Relaxed structures from a DFT study of the reaction Cl* + H* → HCl(g) (recombinative desorption) at neighbouring atoms of two dimers in one row (Si-Cl and Ge-H) on otherwise clean Si0.5Ge0.5(001)-2×1, strained to the lattice of Si (−2.0%)

They can include metastable forms and reference structures, such as a clean host or a free molecule. Learned potentials proposed many of the starting structures, and made any amorphous part.

A slab (ClGe57H33Si55), relaxed in r2SCAN+rVV10 with the first 64 atoms held:
146
Lattice="15.3748 0 0 0 15.3748 0 0 0 25" pbc="T T F"
H 1.922 0.803 6.033
H 5.766 0.766 6
H 9.609 0.803 6.033
H 13.453 0.766 6
H 1.922 3.04 6.033
H 9.609 3.04 6.033
H 5.766 3.078 6
H 13.453 3.078 6
H 1.922 4.647 6.033
H 5.766 4.647 6.033
H 9.609 4.61 6
H 13.453 4.61 6
H 1.922 6.884 6.033
H 5.766 6.884 6.033
H 9.609 6.921 6
H 13.453 6.921 6
H 1.922 8.453 6
H 5.766 8.453 6
H 9.609 8.453 6
H 13.453 8.491 6.033
H 13.453 10.728 6.033
H 1.922 10.765 6
H 5.766 10.765 6
H 9.609 10.765 6
H 1.922 12.335 6.033
H 5.766 12.335 6.033
H 9.609 12.297 6
H 13.453 12.335 6.033
H 1.922 14.571 6.033
H 5.766 14.571 6.033
H 9.609 14.609 6
H 13.453 14.571 6.033
Si 1.922 1.922 7.018
Ge 5.766 1.922 7.018
Si 9.609 1.922 7.018
Ge 13.453 1.922 7.018
Si 1.922 5.766 7.018
Si 5.766 5.766 7.018
Ge 9.609 5.766 7.018
Ge 13.453 5.766 7.018
Ge 1.922 9.609 7.018
Ge 5.766 9.609 7.018
Ge 9.609 9.609 7.018
Si 13.453 9.609 7.018
Si 1.922 13.453 7.018
Si 5.766 13.453 7.018
Ge 9.609 13.453 7.018
Si 13.453 13.453 7.018
Si 0 1.922 8.424
Ge 3.844 1.922 8.424
Si 7.687 1.922 8.424
Ge 11.531 1.922 8.424
Ge 0 5.766 8.424
Si 3.844 5.766 8.424
Ge 7.687 5.766 8.424
Ge 11.531 5.766 8.424
Ge 0 9.609 8.424
Si 3.844 9.609 8.424
Si 7.687 9.609 8.424
Si 11.531 9.609 8.424
Ge 0 13.453 8.424
Ge 3.844 13.453 8.424
Si 7.687 13.453 8.424
Si 11.531 13.453 8.424
Si 7.669 -0.001 9.793
Si 15.316 0.027 9.818
Ge 7.678 3.817 9.836
Si 11.601 3.845 9.835
Ge 15.328 3.819 9.849
Si 3.891 3.868 9.788
Ge 3.829 7.689 9.821
Ge 7.659 7.716 9.838
Ge 11.544 7.718 9.843
Si 15.353 7.688 9.821
Si -0.001 11.53 9.816
Ge 3.885 11.503 9.839
Si 7.696 11.527 9.767
Si 11.557 11.529 9.779
Ge 11.546 15.344 9.861
Ge 3.833 15.372 9.875
Ge 1.977 3.814 11.146
Si 1.872 7.715 11.147
Si 1.913 11.508 11.123
Si 9.619 11.524 11.075
Si 1.848 0.024 11.15
Ge 9.668 3.828 11.179
Si 9.597 7.743 11.156
Si 9.563 15.341 11.158
Si 13.457 0 11.306
Ge 5.75 3.844 11.312
Si 13.436 3.847 11.32
Ge 5.738 7.708 11.34
Ge 13.483 7.711 11.313
Ge 5.843 11.518 11.304
Ge 13.469 11.538 11.267
Ge 5.791 15.352 11.322
Si 1.919 1.894 12.522
Si 9.589 1.866 12.513
Ge 1.923 5.786 12.542
Ge 9.674 5.825 12.524
Si 1.91 9.626 12.476
Si 9.61 9.651 12.461
Ge 1.903 13.445 12.5
Si 9.56 13.404 12.454
Si 13.444 1.925 12.69
Si 13.481 13.465 12.719
Ge 5.71 1.917 12.809
Ge 5.76 5.769 12.815
Ge 13.469 5.763 12.822
Ge 5.785 9.618 12.85
Si 13.478 9.634 12.76
Ge 5.807 13.429 12.841
Ge 0.043 1.871 14.045
Ge 11.461 2.089 14.038
Si 0.101 9.543 14.008
Si 7.882 9.622 14.028
Ge 11.43 9.606 13.992
Si 3.687 9.701 14.038
Ge 11.44 13.192 13.962
Ge 7.779 1.759 14.112
Si 3.681 1.992 14.083
Si 0.098 5.922 14.129
Ge 7.814 5.865 14.124
Si 3.745 13.266 14.084
Si 7.872 13.44 14.077
Si 0.04 13.565 14.074
Ge 3.766 5.635 14.224
Ge 11.44 5.964 14.177
Si 2.807 7.699 14.825
Si 0.948 11.562 14.785
Ge 10.471 15.319 14.847
Si 0.956 3.899 14.85
Ge 2.853 15.301 14.885
Ge 8.794 3.813 14.972
Si 8.566 7.794 15.364
Ge 8.491 11.521 15.374
Si 0.582 7.77 15.533
Si 8.224 15.261 15.597
Si 11.069 3.906 15.659
Ge 3.219 11.48 15.67
Ge 0.471 15.37 15.692
Ge 3.214 3.74 15.756
Ge 10.992 11.46 15.824
Ge 10.999 7.849 15.873
H 7.679 11.489 16.68
Cl 7.457 7.858 17.137

A slab (Ge57H32Si55), relaxed in r2SCAN+rVV10 with the first 64 atoms held:
144
Lattice="15.3748 0 0 0 15.3748 0 0 0 25" pbc="T T F"
H 1.922 0.803 6.033
H 5.766 0.766 6
H 9.609 0.803 6.033
H 13.453 0.766 6
H 1.922 3.04 6.033
H 9.609 3.04 6.033
H 5.766 3.078 6
H 13.453 3.078 6
H 1.922 4.647 6.033
H 5.766 4.647 6.033
H 9.609 4.61 6
H 13.453 4.61 6
H 1.922 6.884 6.033
H 5.766 6.884 6.033
H 9.609 6.921 6
H 13.453 6.921 6
H 1.922 8.453 6
H 5.766 8.453 6
H 9.609 8.453 6
H 13.453 8.491 6.033
H 13.453 10.728 6.033
H 1.922 10.765 6
H 5.766 10.765 6
H 9.609 10.765 6
H 1.922 12.335 6.033
H 5.766 12.335 6.033
H 9.609 12.297 6
H 13.453 12.335 6.033
H 1.922 14.571 6.033
H 5.766 14.571 6.033
H 9.609 14.609 6
H 13.453 14.571 6.033
Si 1.922 1.922 7.018
Ge 5.766 1.922 7.018
Si 9.609 1.922 7.018
Ge 13.453 1.922 7.018
Si 1.922 5.766 7.018
Si 5.766 5.766 7.018
Ge 9.609 5.766 7.018
Ge 13.453 5.766 7.018
Ge 1.922 9.609 7.018
Ge 5.766 9.609 7.018
Ge 9.609 9.609 7.018
Si 13.453 9.609 7.018
Si 1.922 13.453 7.018
Si 5.766 13.453 7.018
Ge 9.609 13.453 7.018
Si 13.453 13.453 7.018
Si 0 1.922 8.424
Ge 3.844 1.922 8.424
Si 7.687 1.922 8.424
Ge 11.531 1.922 8.424
Ge 0 5.766 8.424
Si 3.844 5.766 8.424
Ge 7.687 5.766 8.424
Ge 11.531 5.766 8.424
Ge 0 9.609 8.424
Si 3.844 9.609 8.424
Si 7.687 9.609 8.424
Si 11.531 9.609 8.424
Ge 0 13.453 8.424
Ge 3.844 13.453 8.424
Si 7.687 13.453 8.424
Si 11.531 13.453 8.424
Si 7.695 0.002 9.778
Si 15.349 0.028 9.802
Ge 7.618 3.818 9.839
Si 11.555 3.844 9.834
Ge 15.284 3.813 9.839
Si 3.845 3.869 9.787
Si 0.019 7.687 9.819
Ge 3.885 7.689 9.813
Ge 3.842 11.502 9.837
Si 7.669 11.529 9.787
Si 11.528 11.53 9.774
Si 15.337 11.532 9.82
Ge 3.874 0.001 9.866
Ge 7.713 7.713 9.85
Ge 11.589 7.716 9.852
Ge 11.581 15.343 9.863
Si 1.889 0.032 11.121
Ge 1.918 3.813 11.142
Si 1.932 7.722 11.126
Si 1.868 11.512 11.132
Si 9.6 11.531 11.096
Si 9.586 15.356 11.141
Ge 9.602 3.803 11.173
Si 9.657 7.73 11.195
Ge 5.68 3.846 11.323
Si 13.393 3.817 11.306
Ge 5.795 7.701 11.341
Ge 13.542 7.7 11.324
Ge 5.784 11.523 11.307
Ge 13.421 11.538 11.27
Ge 5.836 15.371 11.308
Si 13.518 15.373 11.297
Si 1.924 1.885 12.51
Si 9.588 1.858 12.525
Ge 1.924 5.799 12.513
Si 1.91 9.617 12.475
Si 9.607 9.654 12.496
Si 9.579 13.433 12.456
Ge 1.9 13.47 12.478
Ge 9.638 5.788 12.568
Si 13.437 1.908 12.683
Si 13.501 9.631 12.737
Si 13.49 13.471 12.704
Ge 5.711 1.914 12.806
Ge 13.508 5.724 12.782
Ge 5.777 5.772 12.822
Ge 5.771 9.617 12.837
Ge 5.777 13.45 12.81
Ge 11.462 1.826 14.037
Ge 0.044 2.041 14.026
Si 3.683 9.509 14.046
Ge 11.491 9.492 14.038
Si 0.107 9.707 14.011
Si 0.051 13.279 14.04
Ge 11.463 13.614 13.98
Si 3.677 1.776 14.072
Ge 7.765 2 14.137
Si 0.123 5.636 14.12
Si 7.836 9.718 14.071
Si 7.828 13.315 14.053
Si 3.725 13.616 14.076
Ge 7.776 5.661 14.223
Ge 3.755 5.94 14.175
Ge 11.519 5.884 14.193
Si 0.968 7.69 14.799
Ge 2.814 11.567 14.843
Si 8.702 15.325 14.807
Ge 2.817 3.837 14.909
Si 10.576 3.849 14.851
Si 8.711 7.718 14.859
Ge 10.584 11.555 14.869
Ge 0.91 15.319 14.9
Si 0.515 11.493 15.53
Si 0.52 3.834 15.605
Si 3.164 7.795 15.604
Ge 3.287 0.001 15.717
Ge 8.225 11.529 15.699
Ge 10.976 15.372 15.692
Ge 8.329 3.794 15.803
Ge 10.981 7.752 15.759

A slab (Ge57H32Si55), relaxed in r2SCAN+rVV10 with the first 64 atoms held:
144
Lattice="15.3748 0 0 0 15.3748 0 0 0 25" pbc="T T F"
H 1.922 0.803 6.033
H 5.766 0.766 6
H 9.609 0.803 6.033
H 13.453 0.766 6
H 1.922 3.04 6.033
H 9.609 3.04 6.033
H 5.766 3.078 6
H 13.453 3.078 6
H 1.922 4.647 6.033
H 5.766 4.647 6.033
H 9.609 4.61 6
H 13.453 4.61 6
H 1.922 6.884 6.033
H 5.766 6.884 6.033
H 9.609 6.921 6
H 13.453 6.921 6
H 1.922 8.453 6
H 5.766 8.453 6
H 9.609 8.453 6
H 13.453 8.491 6.033
H 13.453 10.728 6.033
H 1.922 10.765 6
H 5.766 10.765 6
H 9.609 10.765 6
H 1.922 12.335 6.033
H 5.766 12.335 6.033
H 9.609 12.297 6
H 13.453 12.335 6.033
H 1.922 14.571 6.033
H 5.766 14.571 6.033
H 9.609 14.609 6
H 13.453 14.571 6.033
Si 1.922 1.922 7.018
Ge 5.766 1.922 7.018
Si 9.609 1.922 7.018
Ge 13.453 1.922 7.018
Si 1.922 5.766 7.018
Si 5.766 5.766 7.018
Ge 9.609 5.766 7.018
Ge 13.453 5.766 7.018
Ge 1.922 9.609 7.018
Ge 5.766 9.609 7.018
Ge 9.609 9.609 7.018
Si 13.453 9.609 7.018
Si 1.922 13.453 7.018
Si 5.766 13.453 7.018
Ge 9.609 13.453 7.018
Si 13.453 13.453 7.018
Si 0 1.922 8.424
Ge 3.844 1.922 8.424
Si 7.687 1.922 8.424
Ge 11.531 1.922 8.424
Ge 0 5.766 8.424
Si 3.844 5.766 8.424
Ge 7.687 5.766 8.424
Ge 11.531 5.766 8.424
Ge 0 9.609 8.424
Si 3.844 9.609 8.424
Si 7.687 9.609 8.424
Si 11.531 9.609 8.424
Ge 0 13.453 8.424
Ge 3.844 13.453 8.424
Si 7.687 13.453 8.424
Si 11.531 13.453 8.424
Si 7.667 -0.001 9.789
Si 15.319 0.029 9.813
Ge 7.679 3.818 9.835
Si 11.612 3.845 9.827
Ge 15.337 3.814 9.843
Si 3.899 3.868 9.788
Ge 3.825 7.688 9.817
Ge 11.529 7.718 9.848
Si 15.342 7.685 9.824
Ge 3.884 11.502 9.837
Si 7.697 11.528 9.769
Si 11.559 11.531 9.779
Si 15.369 11.532 9.813
Ge 3.829 0 9.869
Ge 7.656 7.715 9.853
Ge 11.549 15.343 9.859
Si 1.848 0.03 11.147
Ge 1.983 3.813 11.144
Si 1.866 7.718 11.141
Si 1.909 11.51 11.117
Si 9.619 11.533 11.079
Ge 9.678 3.81 11.161
Si 9.59 7.735 11.193
Si 9.561 15.353 11.151
Si 13.468 0.003 11.297
Ge 5.752 3.845 11.318
Si 13.451 3.821 11.307
Ge 5.724 7.699 11.345
Ge 13.468 7.705 11.319
Ge 5.843 11.519 11.301
Ge 13.472 11.542 11.271
Ge 5.784 15.367 11.309
Si 1.925 1.896 12.528
Si 9.602 1.871 12.51
Ge 1.918 5.789 12.53
Si 1.905 9.629 12.47
Si 9.604 9.668 12.483
Ge 1.906 13.447 12.488
Si 9.59 13.417 12.455
Ge 9.628 5.791 12.553
Si 13.442 1.914 12.688
Si 13.491 9.631 12.736
Si 13.496 13.479 12.702
Ge 5.717 1.917 12.806
Ge 13.492 5.734 12.782
Ge 5.756 5.766 12.823
Ge 5.762 9.62 12.834
Ge 5.786 13.44 12.806
Ge 0.04 1.854 14.045
Si 0.099 9.532 14.006
Si 3.675 9.708 14.038
Ge 11.472 9.748 14.021
Ge 11.474 13.303 13.981
Si 7.836 13.571 14.048
Ge 7.79 1.792 14.097
Si 3.692 2.003 14.086
Ge 11.469 2.042 14.052
Si 0.101 5.9 14.117
Si 7.83 9.509 14.062
Si 3.74 13.282 14.073
Si 0.049 13.56 14.063
Ge 3.754 5.644 14.215
Ge 11.492 5.607 14.185
Ge 7.775 5.931 14.188
Si 0.96 3.878 14.848
Si 2.797 7.704 14.825
Si 0.948 11.553 14.777
Ge 10.559 7.698 14.918
Ge 8.708 11.544 14.902
Ge 2.86 15.316 14.885
Ge 10.541 15.345 14.852
Ge 8.722 3.85 14.979
Si 0.568 7.754 15.525
Si 8.268 7.796 15.641
Si 8.26 15.317 15.598
Si 11.026 3.779 15.683
Ge 3.218 11.494 15.66
Ge 11.084 11.542 15.723
Ge 0.477 15.357 15.689
Ge 3.218 3.75 15.751

A slab (ClGe57H35Si55), relaxed in r2SCAN+rVV10 with the first 64 atoms held:
148
Lattice="15.3748 0 0 0 15.3748 0 0 0 25" pbc="T T F"
H 1.922 0.803 6.033
H 5.766 0.766 6
H 9.609 0.803 6.033
H 13.453 0.766 6
H 1.922 3.04 6.033
H 9.609 3.04 6.033
H 5.766 3.078 6
H 13.453 3.078 6
H 1.922 4.647 6.033
H 5.766 4.647 6.033
H 9.609 4.61 6
H 13.453 4.61 6
H 1.922 6.884 6.033
H 5.766 6.884 6.033
H 9.609 6.921 6
H 13.453 6.921 6
H 1.922 8.453 6
H 5.766 8.453 6
H 9.609 8.453 6
H 13.453 8.491 6.033
H 13.453 10.728 6.033
H 1.922 10.765 6
H 5.766 10.765 6
H 9.609 10.765 6
H 1.922 12.335 6.033
H 5.766 12.335 6.033
H 9.609 12.297 6
H 13.453 12.335 6.033
H 1.922 14.571 6.033
H 5.766 14.571 6.033
H 9.609 14.609 6
H 13.453 14.571 6.033
Si 1.922 1.922 7.018
Ge 5.766 1.922 7.018
Si 9.609 1.922 7.018
Ge 13.453 1.922 7.018
Si 1.922 5.766 7.018
Si 5.766 5.766 7.018
Ge 9.609 5.766 7.018
Ge 13.453 5.766 7.018
Ge 1.922 9.609 7.018
Ge 5.766 9.609 7.018
Ge 9.609 9.609 7.018
Si 13.453 9.609 7.018
Si 1.922 13.453 7.018
Si 5.766 13.453 7.018
Ge 9.609 13.453 7.018
Si 13.453 13.453 7.018
Si 0 1.922 8.424
Ge 3.844 1.922 8.424
Si 7.687 1.922 8.424
Ge 11.531 1.922 8.424
Ge 0 5.766 8.424
Si 3.844 5.766 8.424
Ge 7.687 5.766 8.424
Ge 11.531 5.766 8.424
Ge 0 9.609 8.424
Si 3.844 9.609 8.424
Si 7.687 9.609 8.424
Si 11.531 9.609 8.424
Ge 0 13.453 8.424
Ge 3.844 13.453 8.424
Si 7.687 13.453 8.424
Si 11.531 13.453 8.424
Si 7.696 0.003 9.779
Si 15.344 0.028 9.806
Ge 7.628 3.818 9.844
Si 11.558 3.838 9.832
Ge 15.292 3.812 9.836
Si 3.852 3.87 9.788
Si 0.015 7.687 9.82
Ge 3.88 7.688 9.814
Ge 7.704 7.713 9.848
Ge 11.578 7.717 9.849
Ge 3.841 11.503 9.837
Si 7.674 11.528 9.785
Si 11.533 11.528 9.774
Si 15.339 11.534 9.82
Ge 3.868 0.003 9.863
Ge 11.577 15.345 9.865
Si 1.885 0.034 11.121
Ge 1.923 3.819 11.142
Si 1.928 7.722 11.129
Si 1.869 11.515 11.134
Si 9.604 11.514 11.094
Si 9.584 15.349 11.148
Ge 9.614 3.791 11.18
Si 9.644 7.718 11.189
Ge 5.83 0.009 11.3
Si 13.399 3.81 11.298
Ge 5.687 3.856 11.327
Ge 5.787 7.696 11.344
Ge 13.53 7.706 11.319
Ge 5.789 11.525 11.301
Ge 13.427 11.545 11.272
Si 13.511 15.37 11.304
Si 9.614 13.419 12.439
Si 9.592 1.846 12.546
Si 1.925 1.89 12.506
Ge 1.925 5.8 12.522
Ge 9.607 5.777 12.543
Si 1.909 9.619 12.474
Si 9.613 9.637 12.486
Ge 1.897 13.474 12.483
Si 13.438 1.909 12.688
Si 13.504 9.633 12.734
Si 13.473 13.474 12.721
Ge 5.713 1.922 12.809
Ge 13.524 5.72 12.762
Ge 5.787 5.773 12.839
Ge 5.756 9.623 12.829
Ge 5.757 13.46 12.791
Ge 0.049 2.036 14.023
Si 3.677 9.513 14.049
Si 7.838 9.637 14.026
Ge 11.474 9.629 13.992
Si 0.108 9.701 14.007
Si 0.044 13.275 14.043
Si 7.832 13.439 13.986
Ge 11.434 13.566 13.987
Si 3.675 1.79 14.069
Ge 11.468 1.818 14.061
Si 0.12 5.628 14.128
Ge 11.511 5.776 14.128
Si 3.722 13.628 14.083
Ge 7.757 2.037 14.165
Ge 7.821 5.702 14.188
Ge 3.759 5.951 14.184
Si 8.751 0.022 14.836
Si 0.963 7.684 14.802
Ge 2.816 11.576 14.844
Ge 2.816 3.85 14.913
Si 10.52 3.802 14.89
Ge 0.912 15.312 14.898
Si 8.386 7.74 15.284
Ge 8.442 11.555 15.317
Ge 10.917 11.59 15.284
Ge 10.818 7.74 15.363
Si 0.517 11.489 15.527
Si 0.518 3.825 15.611
Si 3.157 7.802 15.612
Ge 3.289 0.016 15.719
Ge 11.024 15.348 15.694
Ge 8.276 3.847 15.816
H 7.833 11.58 16.723
H 11.494 11.581 16.707
H 11.386 7.786 16.785
Cl 7.588 7.859 17.2

A slab (ClGe57H33Si55), relaxed in r2SCAN+rVV10 with the first 64 atoms held:
146
Lattice="15.3748 0 0 0 15.3748 0 0 0 25" pbc="T T F"
H 1.922 0.803 6.033
H 5.766 0.766 6
H 9.609 0.803 6.033
H 13.453 0.766 6
H 1.922 3.04 6.033
H 9.609 3.04 6.033
H 5.766 3.078 6
H 13.453 3.078 6
H 1.922 4.647 6.033
H 5.766 4.647 6.033
H 9.609 4.61 6
H 13.453 4.61 6
H 1.922 6.884 6.033
H 5.766 6.884 6.033
H 9.609 6.921 6
H 13.453 6.921 6
H 1.922 8.453 6
H 5.766 8.453 6
H 9.609 8.453 6
H 13.453 8.491 6.033
H 13.453 10.728 6.033
H 1.922 10.765 6
H 5.766 10.765 6
H 9.609 10.765 6
H 1.922 12.335 6.033
H 5.766 12.335 6.033
H 9.609 12.297 6
H 13.453 12.335 6.033
H 1.922 14.571 6.033
H 5.766 14.571 6.033
H 9.609 14.609 6
H 13.453 14.571 6.033
Si 1.922 1.922 7.018
Ge 5.766 1.922 7.018
Si 9.609 1.922 7.018
Ge 13.453 1.922 7.018
Si 1.922 5.766 7.018
Si 5.766 5.766 7.018
Ge 9.609 5.766 7.018
Ge 13.453 5.766 7.018
Ge 1.922 9.609 7.018
Ge 5.766 9.609 7.018
Ge 9.609 9.609 7.018
Si 13.453 9.609 7.018
Si 1.922 13.453 7.018
Si 5.766 13.453 7.018
Ge 9.609 13.453 7.018
Si 13.453 13.453 7.018
Si 0 1.922 8.424
Ge 3.844 1.922 8.424
Si 7.687 1.922 8.424
Ge 11.531 1.922 8.424
Ge 0 5.766 8.424
Si 3.844 5.766 8.424
Ge 7.687 5.766 8.424
Ge 11.531 5.766 8.424
Ge 0 9.609 8.424
Si 3.844 9.609 8.424
Si 7.687 9.609 8.424
Si 11.531 9.609 8.424
Ge 0 13.453 8.424
Ge 3.844 13.453 8.424
Si 7.687 13.453 8.424
Si 11.531 13.453 8.424
Si 7.69 0.001 9.776
Si 15.349 0.03 9.797
Ge 7.623 3.818 9.844
Si 11.554 3.838 9.835
Ge 15.283 3.814 9.841
Si 3.847 3.871 9.79
Si 0.023 7.685 9.817
Ge 3.885 7.687 9.812
Ge 3.841 11.502 9.835
Si 7.671 11.527 9.787
Si 11.532 11.528 9.773
Si 15.338 11.531 9.82
Ge 3.862 0.004 9.859
Ge 7.718 7.718 9.861
Ge 11.588 7.718 9.853
Ge 11.579 15.344 9.861
Si 1.882 0.035 11.121
Ge 1.917 3.82 11.143
Si 1.934 7.717 11.127
Si 1.869 11.511 11.132
Si 9.605 11.507 11.097
Si 9.583 15.362 11.138
Ge 9.609 3.801 11.18
Si 9.668 7.714 11.212
Ge 5.822 0.017 11.294
Si 13.519 0.008 11.288
Si 13.39 3.818 11.307
Ge 5.682 3.866 11.329
Ge 5.788 7.689 11.344
Ge 13.546 7.684 11.316
Ge 5.785 11.517 11.304
Ge 13.421 11.531 11.27
Si 9.581 13.422 12.426
Si 9.586 1.849 12.54
Si 1.92 1.89 12.506
Ge 1.923 5.8 12.527
Si 1.907 9.615 12.471
Si 9.602 9.652 12.522
Ge 1.893 13.472 12.475
Ge 9.613 5.771 12.571
Si 13.431 1.908 12.685
Si 13.505 9.613 12.726
Si 13.502 13.479 12.682
Ge 5.703 1.928 12.803
Ge 13.486 5.719 12.791
Ge 5.746 9.612 12.831
Ge 5.728 13.465 12.775
Ge 5.797 5.776 12.852
Ge 11.472 13.643 13.941
Ge 11.458 1.836 14.05
Ge 0.041 2.04 14.024
Ge 11.517 9.384 14.05
Si 7.814 9.577 14.043
Si 0.106 9.691 13.999
Si 0.047 13.278 14.039
Si 7.794 13.467 13.972
Si 3.668 1.791 14.068
Si 0.108 5.629 14.123
Si 3.669 9.506 14.051
Si 3.706 13.627 14.084
Ge 7.743 2.07 14.156
Ge 7.827 5.743 14.204
Ge 11.491 5.888 14.194
Ge 3.761 5.952 14.186
Si 8.715 0.048 14.821
Si 0.958 7.677 14.804
Ge 10.806 11.522 14.819
Ge 2.806 11.57 14.839
Ge 2.815 3.852 14.914
Si 10.548 3.857 14.855
Ge 0.907 15.318 14.898
Si 8.484 7.739 15.331
Ge 8.37 11.55 15.258
Si 0.505 11.483 15.518
Si 0.516 3.83 15.607
Si 3.151 7.798 15.617
Ge 3.283 0.017 15.72
Ge 10.993 15.369 15.696
Ge 8.305 3.865 15.798
Ge 10.952 7.714 15.802
H 8.01 11.602 16.743
Cl 7.497 7.861 17.174
